Relaxed structures: P-3m1 Co2AlSi2(11-20) on P63mc CdS(11-20)

3 cells of Co2AlSi2(11-20) on 2 of CdS(11-20), with [1-100] along [0001]; the film is strained by +4.6% and +0.5% in the plane and −1.5% along its normal. The learned potential PET-MAD placed the film on the substrate, for up to three pairs of terminations. DFT then relaxed up to 6 Å on each side of the interface, with the rest of the substrate held and the rest of the film rigid, and the same atoms of each slab alone.

The interface (18 Al, 36 Cd, 36 Co, 36 S and 36 Si atoms), relaxed in r2SCAN+rVV10:
162
Lattice="6.7608 0 0 0 14.3734 0 0 0 43.2" pbc="T T F"
S 0.743 2.268 7.365
S 4.123 4.918 7.369
S 0.743 9.455 7.365
S 4.123 12.104 7.369
Cd 3.047 2.802 7.984
Cd 6.428 4.382 7.983
Cd 3.047 9.989 7.984
Cd 6.428 11.569 7.983
Cd 6.753 1.165 9.486
Cd 3.371 6.02 9.49
Cd 6.753 8.352 9.486
Cd 3.371 13.207 9.49
S 4.187 1.238 9.587
S 0.806 5.948 9.586
S 4.187 8.425 9.587
S 0.806 13.135 9.586
S 0.809 2.373 11.608
S 4.19 4.813 11.609
S 0.809 9.56 11.608
S 4.19 11.999 11.609
Cd 3.357 2.417 11.679
Cd 6.738 4.767 11.68
Cd 3.357 9.604 11.679
Cd 6.738 11.954 11.68
Cd 0.003 1.198 13.705
S 4.223 1.198 13.705
S 0.842 5.989 13.705
Cd 3.383 5.989 13.705
Cd 0.003 8.384 13.705
S 4.223 8.384 13.705
S 0.842 13.176 13.705
Cd 3.383 13.176 13.705
S 0.842 2.396 15.78
Cd 3.383 2.396 15.78
Cd 0.003 4.791 15.78
S 4.223 4.791 15.78
S 0.842 9.582 15.78
Cd 3.383 9.582 15.78
Cd 0.003 11.978 15.78
S 4.223 11.978 15.78
Cd 0.003 1.198 17.855
S 4.223 1.198 17.855
S 0.842 5.989 17.855
Cd 3.383 5.989 17.855
Cd 0.003 8.384 17.855
S 4.223 8.384 17.855
S 0.842 13.176 17.855
Cd 3.383 13.176 17.855
Cd 6.645 4.69 19.801
Cd 3.291 2.34 19.908
S 4.118 4.734 19.909
S 0.884 9.642 19.884
Cd 3.407 9.671 19.869
S 0.767 2.34 20.001
Cd 0.066 12.042 19.976
S 4.288 12.017 19.951
S 4.343 8.226 21.728
S 0.629 5.921 21.884
Cd 3.162 5.968 21.902
Cd 0.157 8.389 21.93
S 4.237 1.239 21.979
S 0.987 13.298 21.953
Cd 3.572 13.198 22.068
Cd 6.752 1.262 22.232
Cd 6.31 5.192 23.985
Cd 4.05 9.095 23.965
S 3.588 4.79 24.079
S 1.059 9.42 24.078
Cd 3.383 1.986 24.249
Cd 1.024 12.211 24.23
S 0.752 2.595 24.328
S 3.835 11.818 24.324
Al 2.328 4.813 26.05
Al 2.287 14.33 26.032
Co 4.624 5.576 26.094
Co 6.754 8.759 26.113
Al 2.235 9.55 26.133
Co 4.461 10.373 26.145
Co 4.534 0.806 26.247
Si 6.716 1.524 26.192
Co 0.123 3.937 26.165
Si 4.622 12.805 26.211
Co 0.04 13.525 26.25
Si 6.755 6.476 26.318
Si 4.625 7.876 26.297
Si 4.746 3.05 26.482
Si 6.599 11.268 26.472
Co 1.187 0.782 28.035
Co 3.433 3.995 28.041
Co 1.208 5.577 28.024
Si 3.436 6.421 28.033
Co 3.391 8.756 28.047
Co 3.396 13.549 28.037
Si 3.394 1.633 28.104
Si 1.184 3.103 28.053
Al 5.703 4.836 28.06
Si 1.161 7.921 28.054
Al 5.648 9.495 28.061
Co 1.144 10.357 28.075
Si 3.404 11.229 28.052
Si 1.183 12.702 28.106
Al 5.67 14.362 28.122
Co 4.534 0.784 29.998
Si 0.046 1.658 29.968
Si 4.559 3.115 29.984
Co 0.054 3.98 29.971
Al 2.3 4.778 29.978
Co 4.549 5.576 29.976
Si 0.048 6.44 29.99
Si 4.544 7.894 29.995
Co 0.038 8.757 29.983
Al 2.289 9.561 29.987
Co 4.536 10.36 29.968
Si 0.023 11.228 29.994
Si 4.539 12.682 29.97
Co 0.045 13.56 29.999
Al 2.291 14.354 29.981
Co 1.163 0.778 31.889
Si 3.425 1.655 31.906
Si 1.161 3.102 31.907
Co 3.424 3.978 31.89
Al 5.673 4.777 31.895
Co 1.163 5.569 31.889
Si 3.425 6.446 31.906
Si 1.161 7.893 31.907
Co 3.424 8.769 31.89
Al 5.673 9.569 31.895
Co 1.163 10.36 31.889
Si 3.425 11.237 31.906
Si 1.161 12.684 31.907
Co 3.424 13.56 31.89
Al 5.673 14.36 31.895
Co 4.564 0.785 33.799
Co 0.021 3.974 33.796
Al 2.292 4.778 33.781
Co 4.564 5.576 33.799
Co 0.021 8.765 33.796
Al 2.292 9.569 33.781
Co 4.564 10.367 33.799
Co 0.021 13.556 33.796
Al 2.292 14.36 33.781
Si 0.03 1.637 33.855
Si 4.554 3.122 33.855
Si 0.03 6.428 33.855
Si 4.554 7.913 33.855
Si 0.03 11.219 33.855
Si 4.554 12.704 33.855
Si 3.341 1.669 35.626
Si 1.25 3.097 35.622
Si 3.341 6.46 35.626
Si 1.25 7.888 35.622
Si 3.341 11.251 35.626
Si 1.25 12.679 35.622
Co 1.19 0.75 35.657
Co 3.4 4.013 35.656
Co 1.19 5.541 35.657
Co 3.4 8.804 35.656
Co 1.19 10.332 35.657
Co 3.4 13.595 35.656
Al 5.674 4.773 35.857
Al 5.674 9.564 35.857
Al 5.674 14.355 35.857

The strained slab of P-3m1 Co2AlSi2(11-20) alone (18 Al, 36 Co and 36 Si atoms), relaxed in r2SCAN+rVV10:
90
Lattice="6.7608 0 0 0 14.3734 0 0 0 23.04" pbc="T T F"
Al 2.298 4.772 6.609
Al 2.298 9.563 6.609
Al 2.298 14.354 6.609
Co 4.575 0.745 6.793
Si 6.735 1.66 6.823
Si 4.621 3.095 6.824
Co 0.021 4.01 6.793
Co 4.575 5.536 6.793
Si 6.735 6.451 6.823
Si 4.621 7.886 6.824
Co 0.021 8.801 6.793
Co 4.575 10.327 6.793
Si 6.735 11.242 6.823
Si 4.621 12.677 6.824
Co 0.021 13.592 6.793
Si 3.416 1.634 8.603
Si 1.178 3.12 8.603
Si 3.416 6.425 8.603
Si 1.178 7.911 8.603
Si 3.416 11.216 8.603
Si 1.178 12.702 8.603
Co 1.194 0.784 8.662
Co 3.401 3.97 8.662
Al 5.678 4.772 8.675
Co 1.194 5.576 8.662
Co 3.401 8.761 8.662
Al 5.678 9.563 8.675
Co 1.194 10.367 8.662
Co 3.401 13.552 8.662
Al 5.678 14.355 8.675
Co 4.544 0.781 10.566
Si 0.045 1.654 10.555
Si 4.55 3.099 10.555
Co 0.05 3.972 10.567
Al 2.297 4.772 10.567
Co 4.544 5.572 10.566
Si 0.045 6.445 10.555
Si 4.549 7.89 10.555
Co 0.051 8.763 10.567
Al 2.297 9.563 10.567
Co 4.544 10.363 10.566
Si 0.045 11.236 10.555
Si 4.549 12.682 10.555
Co 0.051 13.555 10.567
Al 2.297 14.354 10.567
Co 1.167 0.775 12.468
Si 3.429 1.652 12.485
Si 1.165 3.099 12.486
Co 3.428 3.975 12.469
Al 5.677 4.775 12.473
Co 1.167 5.567 12.468
Si 3.429 6.443 12.485
Si 1.165 7.89 12.486
Co 3.428 8.766 12.469
Al 5.677 9.566 12.473
Co 1.167 10.358 12.468
Si 3.429 11.234 12.485
Si 1.165 12.681 12.486
Co 3.428 13.557 12.469
Al 5.677 14.357 12.473
Co 4.568 0.783 14.378
Si 0.034 1.635 14.434
Si 4.559 3.119 14.434
Co 0.025 3.971 14.375
Al 2.297 4.775 14.36
Co 4.568 5.574 14.378
Si 0.034 6.426 14.434
Si 4.559 7.911 14.434
Co 0.025 8.762 14.375
Al 2.297 9.566 14.36
Co 4.568 10.365 14.378
Si 0.034 11.217 14.434
Si 4.559 12.702 14.434
Co 0.025 13.553 14.375
Al 2.297 14.357 14.36
Co 1.194 0.747 16.236
Si 3.345 1.666 16.205
Si 1.254 3.094 16.2
Co 3.405 4.011 16.235
Co 1.194 5.538 16.236
Si 3.345 6.457 16.205
Si 1.254 7.885 16.2
Co 3.405 8.802 16.235
Co 1.194 10.329 16.236
Si 3.345 11.248 16.205
Si 1.254 12.677 16.2
Co 3.405 13.593 16.235
Al 5.678 4.77 16.436
Al 5.678 9.562 16.436
Al 5.678 14.353 16.436
